Relaxed structures: TaN on InAlP2(001)

The contact is strained to fit the semiconductor's face, in one or more orientations, and the learned potential PET-MAD chose the terminations. DFT then relaxed each cell, with the semiconductor's middle held.

A periodic cell with two interfaces (Al30In24N72P48Ta58), relaxed in r2SCAN:
232
Lattice="4.0118 8.0236 0 -8.0236 8.0236 0 3.9979 0.4536 38.481" pbc="T T T"
P -2.006 4.012 0
P 2.006 4.012 0
P -6.018 8.024 0
P -2.006 8.024 0
P 2.006 8.024 0
P -2.006 12.035 0
In -2.006 6.018 1.552
In 2.006 6.018 1.552
In -6.018 10.03 1.552
In -2.006 10.03 1.552
In 2.006 10.03 1.552
In -2.006 14.041 1.552
P 0 2.006 3.104
P -4.012 6.018 3.104
P 0 6.018 3.104
P -4.012 10.03 3.104
P 0 10.03 3.104
P -4.012 14.041 3.104
Al 0 4.012 4.398
Al -4.012 8.024 4.398
Al 0 8.024 4.398
Al 4.012 8.024 4.398
Al -4.012 12.035 4.398
Al 0 12.035 4.398
P 2.016 3.977 5.65
P -2.018 4.027 5.703
P 1.996 8.041 5.711
P -6.015 8.072 5.662
P -2.008 12.021 5.671
P -1.998 7.973 5.755
In -1.918 14.076 7.135
In 1.977 5.971 7.182
In -5.992 10.044 7.257
In -2.095 10.031 7.255
In 1.833 10.066 7.268
In -1.85 5.946 7.388
P -0.076 2.041 8.724
P -3.939 13.956 8.654
P -4.021 6.077 8.773
P 0.204 5.879 8.905
P -4.046 10.164 8.91
P -0.166 10.258 8.886
Al 3.856 7.964 9.67
Al -3.906 8.042 10.077
Al 0.427 3.879 10.228
Al -0.571 12.301 10.304
Al -3.871 12.29 10.424
Al -0.643 8.937 10.841
N 2.551 4.914 11.32
N -2.294 7.954 11.29
N -2.202 12.925 11.32
N 3.723 8.027 11.483
N -5.173 7.926 11.557
N 0.739 7.895 11.606
N 1.1 2.579 11.661
N -0.458 5.102 11.678
N -3.418 5.15 11.69
N -0.796 10.646 11.673
N -3.861 10.676 11.733
N 2.131 10.569 11.756
Ta 1.283 6.049 12.191
Ta -1.924 6.306 12.355
Ta 1.2 0.63 12.457
Ta 2.142 8.782 12.652
Ta 0.665 11.391 12.729
Ta -1.183 14.076 12.703
Ta 2.621 3.424 12.837
Ta -3.702 8.918 12.837
Ta -2.339 11.442 12.857
Ta -0.371 3.35 12.963
N 1.09 4.593 13.818
N -3.515 6.932 13.767
N 2.28 6.971 13.831
N 3.799 9.532 13.93
N -2.135 9.607 13.925
N -5.329 9.663 14.039
N -0.781 12.286 14.039
N -2.627 15.125 13.977
N -1.957 4.369 14.138
N -0.714 6.937 14.108
N 0.769 9.702 14.136
N -3.988 12.344 14.14
Ta -2.383 13.33 15.109
Ta 1.143 2.678 15.243
Ta -2.199 7.911 15.241
Ta 3.74 7.936 15.232
Ta -0.332 5.204 15.266
Ta 2.448 5.324 15.28
Ta -3.579 5.383 15.296
Ta -4.993 7.921 15.281
Ta 0.97 7.876 15.277
Ta -3.706 10.512 15.327
Ta -0.956 10.545 15.319
Ta 2.365 10.544 15.317
N 1.352 0.817 16.45
N 2.684 3.422 16.543
N -1.976 6.103 16.489
N 4.085 6.156 16.465
N -0.654 8.794 16.491
N 0.648 11.502 16.484
N 0.833 6.296 16.745
N -2.432 11.633 16.692
N -1.148 14.265 16.723
N -0.462 3.589 16.768
N 2.19 8.927 16.758
N -3.868 8.965 16.847
Ta 1.172 4.468 17.831
Ta 3.887 4.566 17.891
Ta -3.519 7.103 17.871
Ta 2.514 7.084 17.863
Ta -0.841 7.214 17.928
Ta 3.854 9.712 17.873
Ta -2.178 9.769 17.901
Ta -0.821 12.438 17.911
Ta -2.132 4.517 17.965
Ta 5.237 7.21 17.953
Ta 0.531 9.86 17.971
Ta 2.571 1.804 18.055
N 2.231 10.677 19.028
N -0.488 5.377 19.08
N 0.826 7.995 19.085
N -3.815 10.753 19.105
N -2.524 13.361 19.141
N -5.17 7.99 19.182
N 0.966 2.901 19.294
N 2.362 5.477 19.346
N 3.691 8.128 19.368
N -2.318 8.151 19.399
N -1.018 10.883 19.396
N 0.308 13.555 19.398
Ta 1.259 1.107 20.444
Ta 2.587 3.641 20.54
Ta -0.658 3.756 20.545
Ta 3.984 6.245 20.525
Ta -0.644 9.065 20.486
Ta 2.033 9.148 20.518
Ta 0.679 11.685 20.5
Ta -2.021 6.264 20.554
Ta 0.727 6.391 20.566
Ta -3.961 9.124 20.626
Ta -1.312 14.414 20.63
Ta -2.637 11.72 20.651
N 2.325 7.276 21.61
N -0.995 12.559 21.727
N 0.998 4.516 21.757
N -3.687 7.291 21.792
N -0.8 7.429 21.846
N 5.169 7.42 21.799
N -2.316 9.874 21.805
N 3.633 9.988 21.802
N 2.45 1.92 21.957
N 3.882 4.738 22.007
N 0.58 10.036 21.981
N 1.879 12.633 21.984
Ta -3.971 10.829 23.015
Ta -0.591 5.599 23.061
Ta 0.785 8.064 23.098
Ta 3.623 8.068 23.087
Ta 0.248 13.623 23.14
Ta 2.206 5.723 23.199
Ta -5.352 8.059 23.16
Ta -1.134 11 23.234
Ta -2.512 13.673 23.192
Ta -2.256 8.225 23.277
Ta 1.128 2.811 23.392
Ta 1.953 10.929 23.367
N -2.151 6.471 24.089
N 2.227 9.148 24.098
N 2.585 3.801 24.243
N -3.832 9.062 24.242
N -0.437 3.803 24.281
N -0.73 9.096 24.255
N 5.079 9.055 24.3
N -2.63 11.838 24.279
N 0.46 11.844 24.347
N 3.898 6.443 24.57
N 0.563 6.502 24.675
N -0.803 14.476 24.725
Al 3.921 4.639 25.48
Al 0.042 4.922 25.78
Al -4.108 8.009 25.793
Al 4.22 8.032 25.767
Al -0.034 8.109 25.763
Al -0.157 12.886 25.84
P 2.071 8.45 26.978
P 2.015 4.532 27.071
P -2.048 8.303 27.089
P -2.146 12.511 27.082
P 1.967 12.691 27.054
P 6.06 8.365 27.209
In -2.042 10.43 28.549
In 2.007 10.528 28.485
In 1.982 2.492 28.603
In 2.011 6.52 28.659
In 6.006 6.375 28.773
In -2.022 6.466 28.813
P -0.001 10.474 30.089
P 3.97 10.502 30.13
P 3.998 2.448 30.152
P 0.033 6.482 30.242
P 3.977 6.47 30.248
P -0.024 14.471 30.299
Al 3.994 4.44 31.493
Al -0.006 4.452 31.489
Al -4.036 8.496 31.509
Al -0.003 8.509 31.478
Al 3.988 8.507 31.48
Al -0.009 12.432 31.496
P 1.993 4.453 32.788
P -2.014 8.487 32.779
P 1.992 8.489 32.786
P 5.989 8.488 32.786
P -2.02 12.476 32.784
P 1.998 12.477 32.785
In 1.992 2.46 34.341
In -2.02 6.471 34.341
In 1.992 6.471 34.341
In 6.004 6.471 34.341
In -2.02 10.483 34.341
In 1.992 10.483 34.341
P 3.998 2.46 35.893
P -0.014 6.471 35.893
P 3.998 6.471 35.893
P -0.014 10.483 35.893
P 3.998 10.483 35.893
P -0.014 14.495 35.893
Al -0.014 4.465 37.187
Al 3.998 4.465 37.187
Al -4.026 8.477 37.187
Al -0.014 8.477 37.187
Al 3.998 8.477 37.187
Al -0.014 12.489 37.187

A periodic cell with two interfaces (Al20In21N54P40Ta49), relaxed in r2SCAN:
184
Lattice="4.0118 4.0118 0 -12.0354 8.0236 0 -0.5928 2.3918 38.0306" pbc="T T T"
P -6.018 4.012 0
P -2.006 4.012 0
P 2.006 4.012 0
P -10.03 8.024 0
P -6.018 8.024 0
In -2.006 2.006 1.552
In -6.018 6.018 1.552
In -2.006 6.018 1.552
In -10.029 10.03 1.552
In -6.018 10.03 1.552
P 0 2.006 3.104
P -8.024 6.018 3.104
P -4.012 6.018 3.104
P 0 6.018 3.104
P -8.024 10.03 3.104
Al -4.012 4.012 4.398
Al 0 4.012 4.398
Al -8.024 8.024 4.398
Al -4.012 8.024 4.398
Al -8.024 12.035 4.398
P -2.015 3.996 5.729
P 2.002 4.016 5.665
P -10.027 8.025 5.726
P -6.006 7.989 5.671
P -2.011 8.057 5.659
In -2.081 6.082 7.197
In -5.953 9.963 7.231
In -1.968 1.941 7.282
In -6.001 6.009 7.256
In -10.088 10.087 7.263
P -0.067 6.022 8.728
P -8.007 10.009 8.705
P -7.955 5.952 8.847
P -0.006 2.012 8.92
P -4.035 6.071 8.859
Al -8.655 8.036 9.845
Al -3.531 3.969 9.929
Al -0.738 4.102 9.939
Al -7.268 11.917 9.912
Al -3.991 8.046 10.296
N -2.999 7.131 11.698
N -8.21 8.325 11.69
N -5.048 9.081 11.692
N -3.908 3.902 11.764
N -0.556 4.676 11.772
N -5.982 6.088 11.796
N -7.452 11.495 11.78
N 1.575 2.529 11.928
N 2.466 5.635 11.851
Ta -2.055 3.473 12.423
Ta -6.393 7.785 12.515
Ta -8.677 10.088 12.593
Ta 1.254 4.377 12.68
Ta -4.103 5.802 12.769
Ta -1.208 6.53 12.895
Ta -5.536 10.873 12.867
Ta -3.317 8.832 13.006
Ta -11.783 9.169 12.972
N 0.726 6.105 13.939
N -2.548 4.975 14.007
N -7.623 6.754 13.972
N -9.832 8.794 13.991
N -7.022 9.687 14.036
N -0.31 2.96 14.134
N -5.497 4.43 14.067
N -4.856 7.415 14.073
N -9.274 11.817 14.14
Ta -0.755 4.837 15.134
Ta -2.892 6.944 15.116
Ta -5.116 9.353 15.12
Ta -7.352 11.617 15.167
Ta -3.929 3.688 15.302
Ta -8.26 8.221 15.338
Ta 2.238 5.664 15.369
Ta -6.136 6.058 15.416
Ta -10.567 10.358 15.391
N -2.061 3.579 16.437
N -4.211 5.647 16.447
N -6.381 8.014 16.414
N -8.584 10.104 16.395
N 0.937 4.154 16.522
N -3.563 8.569 16.539
N -5.729 10.913 16.544
N -1.357 6.398 16.6
N -12.105 9.107 16.604
Ta 0.621 6.088 17.575
Ta -7.799 6.527 17.559
Ta -1.68 8.37 17.568
Ta -10.158 8.836 17.582
Ta -0.574 2.889 17.82
Ta -4.877 7.298 17.825
Ta -9.287 11.579 17.814
Ta -2.65 5.122 17.933
Ta -7.031 9.543 17.869
N -5.07 9.207 18.848
N -0.672 4.753 18.931
N 2.263 5.44 18.917
N -3.033 7.087 18.895
N -7.415 11.494 18.92
N -6.291 5.843 19.048
N -0.086 7.668 18.992
N -8.508 8.12 18.976
N -10.823 10.386 19.032
Ta -6.578 7.81 20.049
Ta -8.825 10.019 19.984
Ta -2.16 3.327 20.052
Ta -4.341 5.573 20.086
Ta -1.496 6.318 20.143
Ta -5.865 10.684 20.15
Ta 1.077 4.273 20.226
Ta -3.646 8.551 20.382
Ta -8.085 13.097 20.361
N 0.461 6.01 21.334
N -7.936 6.563 21.289
N -1.667 8.171 21.33
N -10.169 8.615 21.302
N -0.396 3.054 21.371
N -7.204 9.475 21.416
N -2.612 5.058 21.486
N -5.104 7.032 21.47
N -9.446 11.49 21.455
Ta 2.268 5.451 22.532
Ta -7.579 11.368 22.622
Ta -6.409 5.756 22.708
Ta -3.129 6.995 22.664
Ta -8.573 8.196 22.733
Ta -5.502 8.838 22.741
Ta -10.864 10.168 22.723
Ta -0.034 7.814 22.779
Ta -0.865 4.5 22.904
N -5.788 10.781 23.543
N -1.24 6.437 23.569
N -2.276 3.222 23.678
N -8.937 9.945 23.741
N 1.004 4.046 23.789
N -4.454 5.528 23.771
N -6.833 7.631 23.872
N -8.085 12.9 24.015
N -3.69 8.495 24.067
Ta -0.586 2.739 24.917
Ta -4.181 10.322 24.874
Ta -9.428 11.475 24.873
Ta -5.035 6.996 24.951
In -0.83 5.709 25.697
P -6.493 10.422 26.338
P 1.506 6.332 26.596
P -3.054 6.458 26.663
P -10.752 10.46 26.704
P -6.617 6.388 26.809
In -6.588 8.619 28.138
In -6.485 12.292 28.063
In -2.736 4.381 28.157
In 1.472 4.42 28.296
In -2.633 8.338 28.295
P -0.651 4.423 29.687
P -8.581 8.431 29.716
P -8.495 12.405 29.707
P -4.654 8.433 29.784
P -0.623 8.362 29.808
Al -0.566 2.394 30.992
Al -8.608 10.425 31.029
Al -4.6 10.444 31.045
Al -4.632 6.409 31.053
Al -0.603 6.362 31.079
P -6.621 6.404 32.349
P -2.621 6.398 32.341
P 1.44 6.392 32.317
P -10.616 10.426 32.323
P -6.612 10.422 32.338
In -2.599 4.398 33.891
In 1.413 4.398 33.891
In -6.61 8.409 33.891
In -2.599 8.409 33.891
In -6.61 12.421 33.891
P -0.593 4.398 35.443
P -8.616 8.409 35.443
P -4.605 8.409 35.443
P -0.593 8.409 35.443
P -8.616 12.421 35.443
Al -0.593 2.392 36.737
Al -4.605 6.404 36.737
Al -0.593 6.404 36.737
Al -8.616 10.415 36.737
Al -4.605 10.415 36.737
